Relaxed surfaces of AlLuF6 (R-3)

Miller indices refer to the conventional cell with roughly a = 5.4 Å, c = 13.6 Å. A slab's termination, or an adsorbate's site, needn't be the most stable one. Unless it was free, the lattice is the bulk crystal's, which may come from another functional.

A (01-12) slab (3 Al, 18 F and 3 Lu atoms), relaxed in r2SCAN:
24
Lattice="5.349 0 0 0 5.4985 0 0 0 27.0743" pbc="T T F"
F 2.107 2.7 7.664
F 4.163 4.409 9.234
F 4.403 1.376 9.259
Lu 2.753 2.772 9.502
Al 0.025 0.032 9.838
F 1.164 4.198 9.927
F 1.408 1.114 9.959
F 4.834 0.069 11.482
F 3.06 2.816 11.761
F 1.22 1.857 13.246
F 1.675 4.379 13.233
Lu 0 0.147 13.537
Al 2.675 2.897 13.537
F 3.674 1.414 13.842
F 4.129 3.936 13.828
F 2.289 2.978 15.314
F 0.515 0.226 15.592
F 4.185 1.595 17.147
F 3.941 4.679 17.116
Al 5.324 0.263 17.236
Lu 2.596 3.021 17.573
F 1.186 1.384 17.841
F 0.946 4.418 17.815
F 3.242 3.093 19.41

A (10-14) slab (4 Al, 24 F and 4 Lu atoms), relaxed in r2SCAN with the first 12 atoms held:
32
Lattice="5.349 0 0 0 7.6711 0 0 0 26.4503" pbc="T T F"
F 2.232 5.48 11.844
F 3.117 1.98 11.859
Al 2.675 3.73 11.852
Lu 2.675 7.565 11.852
F 1.237 3.367 12.881
F 4.354 7.204 13.114
F 3.669 3.985 13.336
F 1.438 0.151 13.569
F 4.906 1.538 14.591
Lu 0 3.624 14.599
F 0.443 5.71 14.606
Al 0 7.46 14.599
F 0.321 0.077 7.554
F 3.722 4.201 7.942
Lu 5.248 3.893 9.144
Al 5.333 0.025 9.171
F 4.946 1.79 9.225
F 0.43 5.948 9.308
F 3.834 7.353 10.037
F 1.715 3.491 10.357
F 1.098 0.334 10.504
F 4.159 4.114 10.901
F 3.865 7.075 15.549
F 1.577 3.184 15.946
F 0.959 0.028 16.093
F 4.189 3.836 16.413
F 2.244 5.241 17.143
F 3.078 1.729 17.225
Al 2.691 3.493 17.28
Lu 2.775 7.296 17.306
F 4.302 6.988 18.508
F 2.353 3.441 18.896

A (10-11) slab (6 Al, 36 F and 6 Lu atoms), relaxed in r2SCAN with the first 22 atoms held:
48
Lattice="5.4985 0 0 -0.2949 9.3472 0 0 0 28.3998" pbc="T T F"
F 1.043 0.558 11.637
F 3.644 5.232 11.637
F 4.025 0.313 12.007
F 1.128 4.987 12.007
F 2.677 2.986 12.364
F -0.22 7.66 12.364
Al 0 0 13.001
Al 2.602 4.674 13.001
F 5.424 1.687 13.638
F 2.527 6.361 13.638
F 4.075 4.36 13.996
F 1.178 9.034 13.996
F 1.559 4.115 14.365
F 4.161 8.789 14.365
Lu 5.351 3.143 15.194
Lu 2.454 7.817 15.194
F 3.644 2.171 16.024
F 0.748 6.844 16.024
F 1.128 1.926 16.393
F 3.73 6.6 16.393
F 5.278 4.599 16.75
F 2.382 9.273 16.75
F 2.259 7.635 7.188
F 0.116 2.959 7.392
Al 2.649 7.852 8.744
Al 0.424 2.956 9.004
F 1.162 1.321 9.181
F 3.393 0.04 9.295
F -0.052 4.688 9.329
F 3.991 6.983 9.346
F 1.938 3.422 9.831
F 1.41 7.329 9.824
F 4.601 2.469 10.077
Lu 2.726 1.58 10.733
Lu -0.151 6.153 10.825
Al 2.672 1.576 17.337
Al 5.074 6.304 17.498
F 2.598 3.222 17.969
F 4.261 1.397 18.181
F 5.073 8.022 18.222
F 0.925 5.957 18.62
F 3.853 5.61 18.688
F 2.04 0.823 18.847
Lu 0.086 0.584 19.502
Lu 2.082 4.447 19.557
F 0.666 2.772 19.813
F 4.685 9.278 21.225
F 2.93 4.412 21.303
